Relaxed structures: Fd-3m TiW(100) [bcc (100)] on Pnma TiSi(001)

6 cells of TiW(100) on 5 of TiSi(001), with [03-1] along [120]; the film is strained by +0.7% and −2.9% in the plane and +1.6% along its normal. The learned potential PET-MAD placed the film on the substrate, for up to three pairs of terminations. DFT then relaxed up to 6 Å on each side of the interface, with the rest of the substrate held and the rest of the film rigid, and the same atoms of each slab alone.

The interface (50 Si, 98 Ti and 48 W atoms), relaxed in r2SCAN+rVV10:
196
Lattice="-7.2539 6.4998 0 -10.8808 -6.4998 0 0 0 38.4" pbc="T T F"
Si -15.416 0.216 7.225
Si -11.789 0.216 7.225
Si -8.162 0.216 7.225
Si -4.535 0.216 7.225
Si -0.908 0.216 7.225
Ti -9.977 -4.592 7.323
Ti -13.604 1.908 7.323
Ti -9.977 1.908 7.323
Ti -6.35 1.908 7.323
Ti -2.723 1.908 7.323
Si -11.79 -2.946 8.149
Si -8.163 -2.946 8.149
Si -11.79 3.554 8.149
Si -8.163 3.554 8.149
Si -4.536 3.554 8.149
Ti -13.603 -1.117 8.385
Ti -9.976 -1.117 8.385
Ti -6.349 -1.117 8.385
Ti -2.722 -1.117 8.385
Ti -6.349 5.382 8.385
Ti -11.789 -5.337 9.672
Si -13.602 -3.519 9.707
Si -9.975 -3.519 9.707
Si -6.348 -3.519 9.707
Ti -15.416 1.163 9.672
Ti -11.789 1.163 9.672
Ti -8.162 1.163 9.672
Ti -4.535 1.163 9.672
Si -9.975 2.981 9.707
Si -6.348 2.981 9.707
Ti -15.415 -2.097 10.832
Ti -11.788 -2.097 10.832
Ti -8.161 -2.097 10.832
Ti -4.534 -2.097 10.832
Si -17.229 -0.286 10.784
Si -13.602 -0.286 10.784
Si -9.975 -0.286 10.784
Si -6.348 -0.286 10.784
Si -2.721 -0.286 10.784
Ti -8.161 4.403 10.832
Ti -9.974 -4.393 12.12
Ti -13.601 2.107 12.12
Ti -9.974 2.107 12.12
Ti -6.347 2.107 12.12
Ti -2.72 2.107 12.12
Si -15.415 0.286 12.203
Si -11.787 0.286 12.203
Si -8.161 0.286 12.203
Si -4.534 0.286 12.203
Si -0.907 0.286 12.203
Si -11.787 -2.964 13.253
Si -8.161 -2.964 13.253
Ti -13.604 -1.161 13.306
Ti -9.964 -1.137 13.347
Ti -2.723 -1.148 13.325
Si -11.787 3.536 13.253
Si -8.161 3.536 13.253
Si -4.534 3.536 13.253
Ti -6.348 -1.146 13.351
Ti -6.345 5.359 13.354
Ti -11.779 -5.351 14.615
Ti -15.416 1.121 14.61
Ti -11.78 1.139 14.617
Ti -4.601 1.14 14.614
Si -13.616 -3.55 14.661
Si -9.955 -3.525 14.658
Si -6.34 -3.544 14.725
Ti -8.168 1.13 14.654
Si -9.968 2.972 14.67
Si -6.379 2.968 14.726
Ti -11.777 -2.101 15.727
Si -13.605 -0.317 15.689
Si -2.716 -0.246 15.709
Si -17.276 -0.286 15.819
Si -9.945 -0.297 15.78
Si -6.375 -0.339 15.795
Ti -15.446 -2.168 15.864
Ti -8.146 -2.158 15.932
Ti -4.501 -2.124 15.866
Ti -8.195 4.394 15.861
Ti -9.733 -4.354 17.009
Ti -9.892 2.096 16.998
Ti -2.832 2.069 17.002
Si -15.373 0.174 17.191
Si -11.829 0.279 17.206
Si -4.592 0.279 17.19
Ti -13.686 2.047 17.167
Ti -6.495 2.172 17.215
Si -8.116 0.215 17.441
Si -11.759 -3.193 17.945
Ti -13.586 -1.496 18.073
Ti -10.085 -1.241 18.186
Ti -2.354 -0.409 18.186
Ti -5.855 -1.666 18.252
Ti -6.217 5.165 18.267
Si -8.436 3.742 18.497
Si -8.209 -3.082 18.601
Si -4.53 3.115 18.604
Si -11.62 2.416 18.734
Si -11.133 -5.297 18.866
W -4.864 0.656 19.724
Ti -15.88 1.004 19.657
Ti -12.151 0.071 19.841
W -9.245 1.563 19.753
Ti -13.253 -4.264 19.891
Ti -7.82 -0.865 19.906
Ti -10.707 4.386 19.941
W -10.482 -2.986 20.058
Ti -6.587 3.019 20.107
W -6.301 -3.711 20.162
W -8.011 5.752 20.227
W -14.842 -1.58 20.3
Ti -5.631 -1.505 21.456
Ti -9.913 -0.571 21.461
W -2.906 -0.026 21.534
W -11.358 2.148 21.515
Ti -11.013 -4.95 21.569
W -8.366 -3.252 21.61
W -12.597 -2.165 21.591
W -7.135 1.019 21.637
Ti -4.399 2.65 21.592
Ti -8.692 3.64 21.601
W -16.852 -1.126 21.71
Ti -14.089 0.61 21.674
Ti -10.467 -2.717 23.142
W -11.964 -0.008 23.148
Ti -13.466 2.764 23.148
W -10.781 4.311 23.135
W -13.17 -4.36 23.159
Ti -14.679 -1.654 23.214
W -7.755 -1.073 23.159
Ti -4.978 0.499 23.154
W -16.203 1.085 23.244
Ti -9.307 1.589 23.156
W -6.548 3.17 23.219
Ti -8.07 5.895 23.211
W -11.067 -4.898 24.798
Ti -8.348 -3.25 24.785
Ti -12.569 -2.187 24.798
W -5.628 -1.638 24.778
Ti -16.814 -1.126 24.815
W -9.873 -0.56 24.773
Ti -2.919 -0.033 24.79
W -14.087 0.531 24.8
Ti -7.149 1.034 24.782
Ti -11.373 2.146 24.779
W -4.409 2.664 24.802
W -8.671 3.751 24.807
Ti -13.189 -4.36 26.395
W -10.468 -2.735 26.396
W -14.699 -1.652 26.396
Ti -7.748 -1.11 26.395
Ti -11.98 -0.027 26.395
W -5.027 0.515 26.396
Ti -16.211 1.056 26.395
W -9.259 1.598 26.396
W -13.49 2.681 26.396
Ti -6.539 3.223 26.395
Ti -10.771 4.306 26.395
W -8.05 5.931 26.396
Ti -11.073 -4.903 28.022
W -8.353 -3.278 27.986
W -12.585 -2.195 27.986
Ti -5.633 -1.653 28.022
W -16.816 -1.112 27.986
Ti -9.864 -0.57 28.022
W -2.913 -0.028 27.986
Ti -14.096 0.513 28.022
W -7.144 1.055 27.986
W -11.376 2.138 27.986
Ti -4.424 2.68 28.022
Ti -8.655 3.763 28.022
W -13.188 -4.362 29.61
Ti -10.469 -2.739 29.628
Ti -14.701 -1.655 29.628
W -7.748 -1.112 29.61
W -11.979 -0.029 29.61
Ti -5.029 0.511 29.628
W -16.21 1.054 29.61
Ti -9.26 1.595 29.628
Ti -13.492 2.678 29.628
W -6.539 3.221 29.61
W -10.77 4.304 29.61
Ti -8.051 5.928 29.628
W -11.068 -4.906 30.993
W -5.628 -1.656 30.993
W -9.859 -0.573 30.993
W -14.091 0.51 30.993
W -4.419 2.677 30.993
W -8.65 3.76 30.993
Ti -8.357 -3.272 31.247
Ti -12.589 -2.189 31.247
Ti -16.82 -1.106 31.247
Ti -2.917 -0.022 31.247
Ti -7.148 1.061 31.247
Ti -11.38 2.144 31.247

The strained slab of Fd-3m TiW(100) [bcc (100)] alone (48 Ti and 48 W atoms), relaxed in r2SCAN+rVV10:
96
Lattice="-7.2539 6.4998 0 -10.8808 -6.4998 0 0 0 25.6" pbc="T T F"
Ti -13.201 -4.373 7.209
Ti -7.761 -1.123 7.209
Ti -11.991 -0.04 7.208
Ti -16.223 1.043 7.209
Ti -6.551 3.21 7.209
Ti -10.782 4.293 7.209
W -10.478 -2.748 7.439
W -14.709 -1.665 7.439
W -5.037 0.502 7.439
W -9.269 1.585 7.439
W -13.5 2.668 7.439
W -8.06 5.918 7.439
Ti -11.083 -4.915 8.752
W -8.363 -3.291 8.797
W -12.594 -2.207 8.797
Ti -5.643 -1.665 8.752
W -16.825 -1.124 8.797
Ti -9.874 -0.582 8.753
W -2.922 -0.041 8.797
Ti -14.105 0.501 8.752
W -7.154 1.043 8.797
W -11.385 2.126 8.797
Ti -4.434 2.668 8.752
Ti -8.665 3.751 8.752
W -13.198 -4.374 10.383
Ti -10.478 -2.749 10.357
Ti -14.709 -1.665 10.357
W -7.758 -1.124 10.383
W -11.989 -0.041 10.383
Ti -5.037 0.501 10.357
W -16.221 1.043 10.383
Ti -9.269 1.584 10.358
Ti -13.5 2.668 10.358
W -6.549 3.21 10.383
W -10.78 4.293 10.383
Ti -8.06 5.918 10.357
W -11.082 -4.915 12.002
Ti -8.361 -3.29 12.009
Ti -12.593 -2.207 12.009
W -5.642 -1.665 12.002
Ti -16.824 -1.124 12.009
W -9.873 -0.582 12.002
Ti -2.921 -0.04 12.009
W -14.105 0.501 12.002
Ti -7.152 1.043 12.009
Ti -11.384 2.126 12.009
W -4.433 2.668 12.002
W -8.664 3.751 12.002
Ti -13.198 -4.374 13.6
W -10.477 -2.749 13.601
W -14.709 -1.665 13.601
Ti -7.758 -1.124 13.6
Ti -11.989 -0.04 13.6
W -5.037 0.501 13.601
Ti -16.221 1.043 13.6
W -9.268 1.584 13.601
W -13.5 2.668 13.601
Ti -6.549 3.209 13.6
Ti -10.78 4.293 13.6
W -8.059 5.918 13.601
Ti -11.083 -4.917 15.227
W -8.363 -3.292 15.191
W -12.594 -2.209 15.191
Ti -5.643 -1.667 15.227
W -16.826 -1.125 15.191
Ti -9.874 -0.584 15.227
W -2.923 -0.042 15.191
Ti -14.105 0.5 15.227
W -7.154 1.041 15.191
W -11.385 2.125 15.191
Ti -4.434 2.666 15.227
Ti -8.665 3.75 15.227
W -13.198 -4.376 16.815
Ti -10.479 -2.752 16.832
Ti -14.71 -1.669 16.832
W -7.757 -1.126 16.815
W -11.989 -0.042 16.815
Ti -5.039 0.498 16.832
W -16.22 1.041 16.815
Ti -9.27 1.581 16.832
Ti -13.501 2.665 16.832
W -6.548 3.208 16.815
W -10.78 4.291 16.815
Ti -8.061 5.915 16.832
W -11.078 -4.92 18.198
W -5.638 -1.67 18.198
W -9.869 -0.586 18.198
W -14.1 0.497 18.198
W -4.429 2.664 18.198
W -8.66 3.747 18.198
Ti -8.367 -3.286 18.452
Ti -12.598 -2.202 18.452
Ti -16.83 -1.119 18.452
Ti -2.926 -0.036 18.452
Ti -7.158 1.048 18.452
Ti -11.389 2.131 18.452
